Relaxed structures from a DFT study of F on O's site in amorphous Ga2O3

They can include metastable forms and reference structures, such as a clean host or a free molecule. Learned potentials proposed many of the starting structures, and made any amorphous part.

A periodic cell (FGa72O107, charge +1), relaxed in r2SCAN:
180
Lattice="12.9577 0 0 0 12.9577 0 0 0 12.9577" pbc="T T T"
Ga 9.072 2.025 0.046
O 3.478 0.407 0.06
O 11.774 12.329 0.14
O 1.563 5.279 0.308
O 8.052 7.093 0.257
O 10.431 8.952 0.278
Ga 8.082 11.848 0.382
O 10.555 3.061 0.586
Ga 0.606 12.027 0.583
Ga 3.913 2.058 0.735
O 2.292 2.892 0.728
O 0.161 7.737 0.682
O 2.939 8.118 0.705
O 4.997 10.896 0.664
O 9.229 0.444 0.828
O 8.022 3.342 0.831
Ga 6.238 3.744 0.879
Ga 9.521 4.644 0.907
O 5.804 8.234 0.945
O 11.422 5.494 0.989
Ga 1.433 8.739 1.545
O 1.086 10.473 1.497
O 6.206 5.42 1.661
O 9.23 11.077 1.734
Ga 1.652 4.317 1.945
O 6.93 12.358 1.874
Ga 10.655 12.495 1.855
O 5.263 2.418 2.025
Ga 12.369 6.666 2.031
Ga 4.332 8.325 1.96
Ga 11.483 2.963 2.123
Ga 8.097 6.954 2.088
Ga 10.375 9.575 2.101
O 0.92 12.812 2.215
Ga 5.521 11.226 2.444
O 11.6 1.138 2.465
O 0.308 3.133 2.515
O 9.138 5.429 2.488
O 11.631 10.957 2.51
O 9.045 8.42 2.751
O 0.867 5.921 2.877
O 11.72 8.151 2.927
O 4.136 6.913 3.112
O 4.458 9.789 3.081
Ga 0.571 1.379 3.169
O 3.002 4.463 3.189
Ga 0.423 11.174 3.201
O 4.641 12.718 3.181
Ga 5.769 1.241 3.318
Ga 8.161 12.218 3.283
Ga 5.68 5.927 3.355
O 1.96 8.451 3.351
O 10.547 3.228 3.691
O 7.168 6.963 3.684
O 9.845 12.762 3.663
Ga 2.384 6.535 3.784
O 2.324 1.528 3.921
O 7.04 10.911 3.999
O 7.393 0.901 4.081
O 2.146 11.352 4.072
Ga 10.852 1.226 4.317
Ga 3.331 3.075 4.34
Ga 9.485 4.657 4.262
Ga 3.003 9.726 4.254
Ga 3.152 12.865 4.26
Ga 8.846 7.837 4.529
Ga 11.802 8.729 4.65
O 7.911 3.765 4.659
O 12.656 0.774 4.757
O 4.865 2.04 4.801
O 5.272 4.943 4.839
O 12.906 10.202 4.776
O 9.899 6.349 4.963
O 10.071 9.331 5.035
Ga 8.207 2.023 5.308
O 2.6 6.704 5.598
Ga 7.42 10.316 5.646
O 9.891 1.624 5.865
O 2.849 3.891 5.887
Ga 6.518 4.091 5.934
O 7.782 8.446 5.886
O 3.648 9.702 5.957
O 3.891 12.708 5.981
Ga 3.953 5.505 6.119
O 11.873 7.808 6.224
Ga 5.42 1.103 6.412
O 12.68 2.956 6.353
Ga 0.334 1.138 6.507
O 10.172 4.359 6.514
Ga 0.451 10.604 6.526
O 6.867 2.32 6.577
Ga 11 6.086 6.572
Ga 4.736 11.134 6.732
O 8.723 11.152 6.671
O 4.774 7.122 6.843
Ga 10.15 9.916 6.787
O 1.144 12.247 6.847
O 6.336 12.483 6.809
Ga 6.328 8.047 6.936
O 6.077 9.916 6.853
O 1.331 9.039 6.968
O 12.801 5.695 7.064
Ga 3.163 8.228 7.124
Ga 10.957 2.677 7.226
O 7.292 5.178 7.2
O 1.985 1.635 7.305
O 11.652 10.907 7.27
O 4.841 4.269 7.351
Ga 0.408 7.443 7.381
Ga 3.26 3.055 7.523
Ga 0.441 4.078 7.644
O 11.856 0.931 7.698
Ga 2.688 12.923 7.696
O 4.436 1.561 7.975
Ga 8.982 4.751 8.05
Ga 7.808 12.231 7.954
O 10.177 6.234 8.32
O 9.806 8.97 8.305
O 3.857 11.593 8.3
O 2.128 4.271 8.422
O 2.112 7.096 8.355
Ga 11.241 12.35 8.381
O 9.489 2.902 8.46
Ga 6.094 4.728 8.716
O 6.926 7.928 8.697
O 4.173 8.797 8.844
O 9.465 12.915 8.76
O 12.192 3.399 8.888
O 12.532 7.978 9.007
Ga 8.239 9.129 9.271
O 7.544 10.856 9.323
O 7.07 0.574 9.411
O 7.828 4.9 9.547
Ga 2.739 5.706 9.539
Ga 10.713 7.602 9.481
F 1.837 12.841 9.511
Ga 5.418 1.499 9.614
O 4.773 5.903 9.614
Ga 9.345 1.624 9.726
Ga 5.364 7.679 9.711
O 1.859 10.029 9.732
Ga 3.698 10.369 9.662
O 5.56 3.324 9.911
Ga 1.085 8.306 10.049
O 11.943 11.807 10.066
Ga 12.497 2.538 10.442
O 9.219 8.335 10.637
Ga 0.585 11.046 10.604
Ga 7.596 12.159 10.639
O 4.252 0.509 10.656
O 11.023 1.389 10.742
O 2.933 4.386 10.928
O 2.08 6.997 10.903
O 1.251 2.029 11.149
O 8.527 2.405 11.243
Ga 8.133 4.284 11.203
O 11.526 6.958 11.231
O 4.698 10.662 11.158
Ga 2.46 0.629 11.271
Ga 4.79 4.427 11.351
O 5.974 8.042 11.38
O 0.088 9.4 11.374
O 9.209 12.07 11.536
Ga 10.956 12.602 11.483
O 12.71 4.012 11.609
O 1.399 12.108 11.888
O 6.621 4.956 12.013
O 9.638 5.001 12.016
Ga 1.618 3.722 12.083
Ga 11.505 5.305 12.056
O 6.673 12.608 12.141
Ga 4.83 12.262 12.244
Ga 11.936 8.371 12.365
Ga 8.771 8.617 12.405
O 4.405 5.959 12.503
Ga 5.769 9.586 12.489
O 7.61 10.066 12.528
O 5.014 3.051 12.602
Ga 2.7 6.575 12.609
Ga 6.137 6.664 12.821

A periodic cell (FGa72O107, charge +1), relaxed in HSE06:
180
Lattice="12.9577 0 0 0 12.9577 0 0 0 12.9577" pbc="T T T"
O 3.491 0.414 0.047
Ga 9.074 2.026 0.053
O 11.768 12.324 0.147
O 1.586 5.284 0.313
O 8.049 7.108 0.263
O 10.428 8.947 0.281
Ga 8.083 11.845 0.376
O 10.55 3.063 0.603
Ga 0.593 12.022 0.593
Ga 3.92 2.062 0.723
O 2.305 2.901 0.724
O 0.156 7.744 0.692
O 2.938 8.115 0.698
O 4.996 10.895 0.652
O 9.226 0.444 0.826
O 8.021 3.348 0.815
Ga 6.238 3.747 0.877
Ga 9.522 4.642 0.908
O 5.793 8.234 0.93
O 11.426 5.499 0.995
Ga 1.44 8.738 1.538
O 1.071 10.467 1.498
O 6.198 5.415 1.657
O 9.235 11.079 1.725
Ga 1.657 4.314 1.944
O 6.93 12.339 1.863
Ga 10.649 12.492 1.858
O 5.27 2.406 2.008
Ga 12.376 6.667 2.037
Ga 4.331 8.319 1.952
Ga 11.488 2.961 2.13
Ga 8.11 6.971 2.089
Ga 10.374 9.577 2.099
O 0.899 12.801 2.225
Ga 5.514 11.226 2.428
O 11.594 1.139 2.472
O 0.314 3.12 2.501
O 9.136 5.437 2.478
O 11.624 10.954 2.519
O 9.056 8.425 2.768
O 0.873 5.918 2.874
O 11.72 8.142 2.937
O 4.139 6.904 3.096
O 4.464 9.784 3.068
Ga 0.567 1.374 3.173
O 2.996 4.449 3.196
Ga 0.42 11.16 3.203
O 4.641 12.712 3.179
Ga 5.756 1.241 3.313
Ga 5.688 5.93 3.349
O 1.976 8.448 3.336
Ga 8.153 12.228 3.272
O 10.553 3.245 3.687
O 7.17 6.968 3.669
O 9.836 12.768 3.656
Ga 2.392 6.529 3.776
O 2.319 1.515 3.918
O 7.391 0.92 4.049
O 7.043 10.931 4.003
O 2.151 11.343 4.06
Ga 9.485 4.668 4.246
Ga 3.012 9.723 4.242
Ga 10.85 1.222 4.314
Ga 3.315 3.062 4.344
Ga 3.152 12.857 4.256
Ga 8.845 7.837 4.542
O 7.92 3.779 4.66
Ga 11.804 8.719 4.657
O 12.65 0.798 4.763
O 4.846 2.021 4.792
O 5.29 4.955 4.841
O 12.907 10.193 4.781
O 9.887 6.345 4.973
O 10.081 9.313 5.066
Ga 8.2 2.032 5.282
O 2.617 6.695 5.584
Ga 7.411 10.337 5.646
O 9.881 1.639 5.845
O 2.865 3.887 5.888
Ga 6.528 4.1 5.934
O 7.758 8.466 5.867
O 3.638 9.695 5.95
O 3.88 12.7 5.978
Ga 3.967 5.504 6.114
O 11.905 7.768 6.204
Ga 5.414 1.104 6.408
O 12.679 2.959 6.38
Ga 0.325 1.142 6.515
O 6.858 2.321 6.544
O 10.178 4.363 6.528
Ga 0.439 10.595 6.533
Ga 11.009 6.078 6.58
Ga 4.715 11.135 6.729
O 8.712 11.16 6.682
O 4.777 7.133 6.833
O 6.064 9.935 6.841
Ga 10.137 9.931 6.799
O 1.127 12.241 6.844
O 6.329 12.49 6.804
Ga 6.315 8.075 6.934
O 1.325 9.04 6.987
O 12.798 5.686 7.106
Ga 3.161 8.22 7.119
Ga 10.95 2.676 7.211
O 7.3 5.156 7.216
O 1.985 1.625 7.3
O 11.642 10.909 7.281
O 4.843 4.278 7.35
Ga 0.414 7.434 7.394
Ga 3.259 3.055 7.52
O 11.836 0.925 7.684
Ga 0.436 4.072 7.678
Ga 2.666 12.911 7.689
O 4.439 1.574 7.963
Ga 7.791 12.241 7.963
Ga 8.991 4.749 8.058
O 10.177 6.237 8.323
O 2.125 7.08 8.337
O 9.805 8.967 8.304
O 3.833 11.586 8.294
O 2.133 4.259 8.428
Ga 11.233 12.352 8.391
O 9.51 2.903 8.463
Ga 6.097 4.72 8.718
O 6.921 7.951 8.689
O 4.172 8.795 8.844
O 9.46 12.926 8.781
O 12.209 3.379 8.917
O 12.535 7.97 9.016
Ga 8.244 9.132 9.271
O 7.562 10.86 9.328
O 7.037 0.553 9.402
Ga 2.748 5.707 9.529
Ga 10.713 7.6 9.481
F 1.825 12.84 9.516
Ga 5.404 1.496 9.606
O 7.833 4.88 9.551
O 4.781 5.906 9.606
Ga 9.399 1.639 9.738
Ga 5.367 7.681 9.707
Ga 3.692 10.363 9.66
O 1.857 10.025 9.763
O 5.552 3.321 9.909
Ga 1.071 8.311 10.068
O 11.941 11.806 10.073
Ga 12.516 2.538 10.47
O 9.225 8.342 10.635
Ga 0.582 11.048 10.618
Ga 7.603 12.172 10.634
O 4.241 0.511 10.65
O 11.048 1.382 10.76
O 2.936 4.404 10.931
O 2.08 7.002 10.893
O 1.266 2.036 11.161
O 8.554 2.404 11.242
Ga 8.139 4.281 11.21
O 11.524 6.956 11.239
O 4.692 10.661 11.152
Ga 2.459 0.627 11.277
Ga 4.795 4.432 11.347
O 5.978 8.045 11.373
O 0.071 9.401 11.378
O 9.208 12.078 11.54
Ga 10.955 12.594 11.491
O 12.716 4.013 11.632
O 1.382 12.118 11.899
O 6.626 4.96 12.008
O 9.644 4.996 12.024
Ga 1.63 3.732 12.088
Ga 11.508 5.306 12.067
O 6.672 12.597 12.133
Ga 4.832 12.258 12.232
Ga 11.931 8.366 12.373
Ga 8.772 8.621 12.4
O 4.414 5.969 12.484
Ga 5.773 9.588 12.481
O 7.612 10.064 12.528
O 5.014 3.066 12.603
Ga 2.71 6.575 12.595
Ga 6.142 6.667 12.813

A periodic cell (FGa72O107, charge -1), relaxed in r2SCAN:
180
Lattice="12.9577 0 0 0 12.9577 0 0 0 12.9577" pbc="T T T"
Ga 9.075 2.077 0.088
O 11.817 12.394 0.182
O 1.574 5.26 0.3
O 8.072 7.095 0.307
O 10.392 8.933 0.342
O 3.622 0.261 0.407
Ga 8.106 11.887 0.378
Ga 0.722 12.151 0.491
O 10.55 3.13 0.622
O 2.954 8.131 0.645
Ga 3.931 1.985 0.706
O 2.317 2.876 0.705
O 0.16 7.763 0.672
O 5.002 10.822 0.676
O 9.257 0.496 0.859
O 8.016 3.377 0.89
O 5.833 8.227 0.941
Ga 6.219 3.74 0.96
Ga 9.489 4.699 0.955
O 11.42 5.538 1.025
O 1.09 10.537 1.406
Ga 1.453 8.803 1.453
O 6.209 5.441 1.685
O 9.278 11.116 1.716
O 6.957 12.351 1.848
Ga 1.683 4.3 1.921
Ga 4.343 8.363 1.918
Ga 10.699 12.519 1.866
O 5.232 2.491 2.079
Ga 12.393 6.705 2.052
Ga 8.106 7.021 2.15
Ga 11.485 3.024 2.158
Ga 10.373 9.602 2.153
O 0.904 12.851 2.18
Ga 5.52 11.262 2.432
O 11.585 1.194 2.474
O 0.325 3.15 2.508
O 9.145 5.495 2.539
O 11.647 10.964 2.566
O 9.016 8.497 2.816
O 0.872 5.914 2.866
O 11.715 8.165 2.955
O 4.127 6.934 3.063
O 4.479 9.789 3.083
Ga 0.587 1.399 3.158
O 3.001 4.473 3.195
Ga 0.452 11.201 3.169
O 4.671 12.762 3.152
Ga 5.763 1.291 3.337
O 1.942 8.458 3.258
Ga 8.166 12.274 3.271
Ga 5.677 5.972 3.369
O 10.562 3.305 3.723
Ga 2.396 6.528 3.744
O 7.139 7.025 3.723
O 9.861 12.774 3.676
O 2.33 1.532 3.947
O 7.441 0.999 3.995
O 7.03 11.016 4.028
O 2.201 11.385 3.965
Ga 2.962 9.728 4.164
Ga 10.851 1.253 4.319
Ga 3.349 3.082 4.345
Ga 9.479 4.72 4.329
Ga 3.209 12.883 4.28
Ga 8.781 7.978 4.619
O 12.65 0.792 4.722
O 7.917 3.797 4.671
Ga 11.864 8.767 4.679
O 4.866 2.052 4.832
O 5.268 4.961 4.835
O 0.067 10.195 4.805
O 9.796 6.429 5.056
O 10.134 9.341 5.068
Ga 8.205 2.042 5.321
O 2.606 6.698 5.557
Ga 7.251 10.725 5.793
O 9.902 1.645 5.875
O 2.859 3.89 5.898
Ga 6.508 4.1 5.937
O 7.69 8.717 5.884
O 3.518 9.597 5.886
O 4.144 12.633 5.865
Ga 3.957 5.514 6.124
O 11.945 7.771 6.21
O 12.696 2.945 6.332
Ga 5.465 1.032 6.434
Ga 0.392 1.134 6.439
O 10.195 4.372 6.504
O 6.864 2.351 6.566
Ga 11.013 6.106 6.583
Ga 0.477 10.646 6.626
O 1.286 12.307 6.62
Ga 4.342 11.035 6.737
O 6.706 12.612 6.678
O 4.799 7.168 6.794
Ga 10.142 9.948 6.799
O 8.774 11.179 6.76
Ga 6.26 8.25 6.914
O 5.895 10.105 6.901
O 12.813 5.666 7.086
Ga 3.132 8.159 7.119
O 1.329 9.042 7.105
Ga 10.991 2.668 7.242
O 7.311 5.153 7.217
O 11.63 10.965 7.226
O 2.006 1.625 7.311
O 4.841 4.304 7.358
Ga 0.437 7.409 7.421
Ga 3.3 3 7.51
Ga 0.479 4.045 7.629
O 11.947 0.908 7.707
O 4.541 1.593 7.985
Ga 7.942 12.351 8.018
Ga 8.998 4.755 8.051
Ga 2.239 12.888 8.199
O 10.195 6.233 8.334
O 2.174 6.971 8.291
O 9.858 8.964 8.321
O 3.611 11.523 8.343
O 2.146 4.191 8.448
O 9.505 2.92 8.472
Ga 11.309 12.346 8.453
Ga 6.115 4.734 8.72
O 6.93 8.021 8.655
F 0.738 11.239 8.739
O 9.539 0.047 8.808
O 4.195 8.78 8.819
O 12.173 3.41 8.858
O 12.569 7.895 9.051
Ga 8.28 9.163 9.267
O 7.625 10.898 9.335
O 7.069 0.589 9.46
Ga 2.766 5.643 9.528
Ga 10.728 7.593 9.503
O 7.856 4.946 9.562
O 4.801 5.91 9.613
Ga 5.408 1.514 9.662
Ga 5.401 7.678 9.691
Ga 3.718 10.3 9.741
Ga 9.363 1.676 9.781
O 5.613 3.346 9.937
Ga 1.042 8.256 10.186
O 11.795 11.805 10.191
O 2.056 9.808 10.313
Ga 12.466 2.587 10.436
Ga 2.284 0.598 10.554
Ga 0.525 10.979 10.589
O 9.22 8.334 10.65
Ga 7.531 12.153 10.681
O 4.216 0.651 10.803
O 11.004 1.46 10.814
O 2.983 4.343 10.932
O 2.019 6.868 10.899
O 1.203 2.057 11.063
O 4.847 10.727 11.118
Ga 8.135 4.322 11.218
O 8.519 2.452 11.283
O 11.496 6.937 11.262
O 12.838 9.383 11.318
Ga 4.827 4.407 11.381
O 5.991 8.035 11.376
O 12.711 4.037 11.618
O 9.158 12.142 11.59
Ga 10.916 12.659 11.566
O 1.375 12.212 11.724
O 6.632 4.984 12.027
Ga 1.644 3.678 12.063
O 9.626 5.03 12.058
Ga 11.498 5.295 12.105
O 6.643 12.624 12.182
Ga 4.784 12.292 12.308
Ga 11.86 8.351 12.405
Ga 8.76 8.612 12.419
O 4.415 5.953 12.513
Ga 5.804 9.602 12.467
O 7.636 10.076 12.523
O 5.051 3.044 12.637
Ga 2.71 6.548 12.598
Ga 6.149 6.661 12.845

A periodic cell (FGa72O107, charge -1), relaxed in HSE06:
180
Lattice="12.9577 0 0 0 12.9577 0 0 0 12.9577" pbc="T T T"
Ga 9.079 2.078 0.094
O 11.806 12.391 0.189
O 1.594 5.261 0.303
O 8.068 7.112 0.308
O 10.393 8.929 0.341
O 3.642 0.268 0.395
Ga 8.107 11.884 0.375
Ga 0.699 12.137 0.503
O 10.547 3.128 0.642
O 2.95 8.124 0.645
Ga 3.941 1.989 0.694
O 2.331 2.883 0.698
O 0.156 7.77 0.681
O 5.006 10.819 0.669
O 9.252 0.498 0.861
O 8.016 3.384 0.871
O 5.822 8.225 0.926
Ga 6.221 3.744 0.955
Ga 9.494 4.694 0.955
O 11.424 5.545 1.026
O 1.079 10.528 1.415
Ga 1.457 8.799 1.454
O 6.201 5.436 1.679
O 9.283 11.116 1.706
O 6.959 12.334 1.843
Ga 1.688 4.293 1.918
Ga 4.341 8.354 1.912
Ga 10.69 12.516 1.87
O 5.245 2.479 2.059
Ga 12.4 6.704 2.057
Ga 8.118 7.037 2.145
Ga 10.373 9.604 2.148
Ga 11.489 3.018 2.17
O 0.883 12.839 2.19
Ga 5.517 11.259 2.42
O 11.576 1.192 2.49
O 0.332 3.132 2.492
O 9.141 5.503 2.525
O 11.641 10.961 2.57
O 9.031 8.499 2.828
O 0.88 5.91 2.862
O 11.719 8.156 2.964
O 4.13 6.925 3.052
O 4.478 9.785 3.07
O 4.674 12.754 3.147
Ga 0.586 1.391 3.164
O 2.995 4.457 3.198
Ga 0.447 11.189 3.175
Ga 5.757 1.287 3.326
O 1.955 8.455 3.253
Ga 8.158 12.282 3.266
Ga 5.684 5.975 3.361
O 10.571 3.329 3.721
Ga 2.403 6.52 3.739
O 7.142 7.033 3.704
O 9.853 12.77 3.674
O 2.328 1.518 3.944
O 7.439 1.014 3.971
O 7.031 11.033 4.034
O 2.201 11.378 3.968
Ga 2.969 9.726 4.157
Ga 10.853 1.236 4.324
Ga 3.338 3.067 4.346
Ga 9.479 4.734 4.306
Ga 3.215 12.875 4.274
Ga 8.779 7.978 4.628
O 12.651 0.812 4.733
O 7.928 3.812 4.672
Ga 11.861 8.758 4.684
O 4.853 2.033 4.814
O 5.288 4.973 4.836
O 0.055 10.194 4.81
O 9.787 6.425 5.062
O 10.137 9.323 5.094
Ga 8.202 2.054 5.298
O 2.624 6.685 5.546
Ga 7.245 10.74 5.794
O 9.896 1.662 5.856
O 2.879 3.882 5.896
Ga 6.521 4.112 5.937
O 7.671 8.727 5.87
O 3.51 9.595 5.882
O 4.143 12.625 5.86
Ga 3.973 5.511 6.119
O 11.964 7.739 6.193
Ga 5.463 1.032 6.424
O 12.699 2.949 6.357
Ga 0.385 1.137 6.455
O 6.857 2.355 6.531
O 10.202 4.376 6.523
Ga 11.016 6.1 6.591
Ga 0.465 10.639 6.632
O 1.261 12.303 6.643
Ga 4.324 11.032 6.738
O 6.714 12.625 6.673
O 4.801 7.181 6.787
Ga 10.131 9.957 6.807
O 8.762 11.181 6.77
Ga 6.251 8.272 6.915
O 5.885 10.121 6.891
O 12.807 5.663 7.122
Ga 3.131 8.15 7.109
O 1.323 9.035 7.096
Ga 10.989 2.674 7.235
O 7.318 5.137 7.232
O 11.618 10.969 7.233
O 2.004 1.617 7.318
O 4.846 4.313 7.357
Ga 0.436 7.405 7.431
Ga 3.297 2.999 7.507
O 11.924 0.907 7.699
Ga 0.474 4.046 7.657
O 4.546 1.605 7.97
Ga 7.931 12.357 8.026
Ga 9.006 4.754 8.059
Ga 2.224 12.882 8.207
O 10.193 6.24 8.337
O 2.18 6.964 8.278
O 9.856 8.965 8.322
O 3.595 11.517 8.342
O 2.152 4.19 8.447
O 9.521 2.92 8.475
Ga 11.298 12.351 8.458
Ga 6.116 4.727 8.722
O 6.925 8.043 8.651
F 0.722 11.206 8.748
O 9.529 0.055 8.823
O 4.191 8.779 8.822
O 12.184 3.396 8.88
O 12.573 7.898 9.059
Ga 8.282 9.168 9.267
O 7.638 10.903 9.343
O 7.037 0.572 9.455
Ga 2.774 5.649 9.52
Ga 10.729 7.596 9.502
O 7.861 4.923 9.565
O 4.807 5.915 9.604
Ga 5.394 1.512 9.653
Ga 5.403 7.682 9.687
Ga 3.71 10.296 9.741
Ga 9.404 1.689 9.789
O 5.601 3.344 9.933
Ga 1.037 8.263 10.2
O 11.793 11.811 10.192
O 2.052 9.81 10.325
Ga 12.478 2.59 10.458
Ga 2.276 0.594 10.57
O 9.225 8.343 10.648
Ga 0.521 10.98 10.596
Ga 7.537 12.166 10.679
O 4.205 0.65 10.793
O 11.023 1.457 10.827
O 2.983 4.36 10.932
O 2.021 6.875 10.892
O 1.214 2.064 11.071
O 4.835 10.723 11.119
Ga 8.141 4.319 11.225
O 8.543 2.452 11.283
O 11.496 6.938 11.267
O 12.835 9.386 11.325
Ga 4.829 4.412 11.375
O 5.994 8.04 11.368
O 12.715 4.04 11.635
O 9.158 12.154 11.594
Ga 10.916 12.654 11.57
O 1.353 12.212 11.739
O 6.637 4.989 12.02
Ga 1.654 3.686 12.065
O 9.633 5.022 12.065
Ga 11.502 5.3 12.112
O 6.643 12.612 12.177
Ga 4.788 12.285 12.303
Ga 11.86 8.348 12.409
Ga 8.763 8.617 12.414
O 4.423 5.962 12.493
Ga 5.808 9.603 12.46
O 7.638 10.075 12.522
O 5.052 3.059 12.634
Ga 2.718 6.547 12.586
Ga 6.152 6.665 12.835
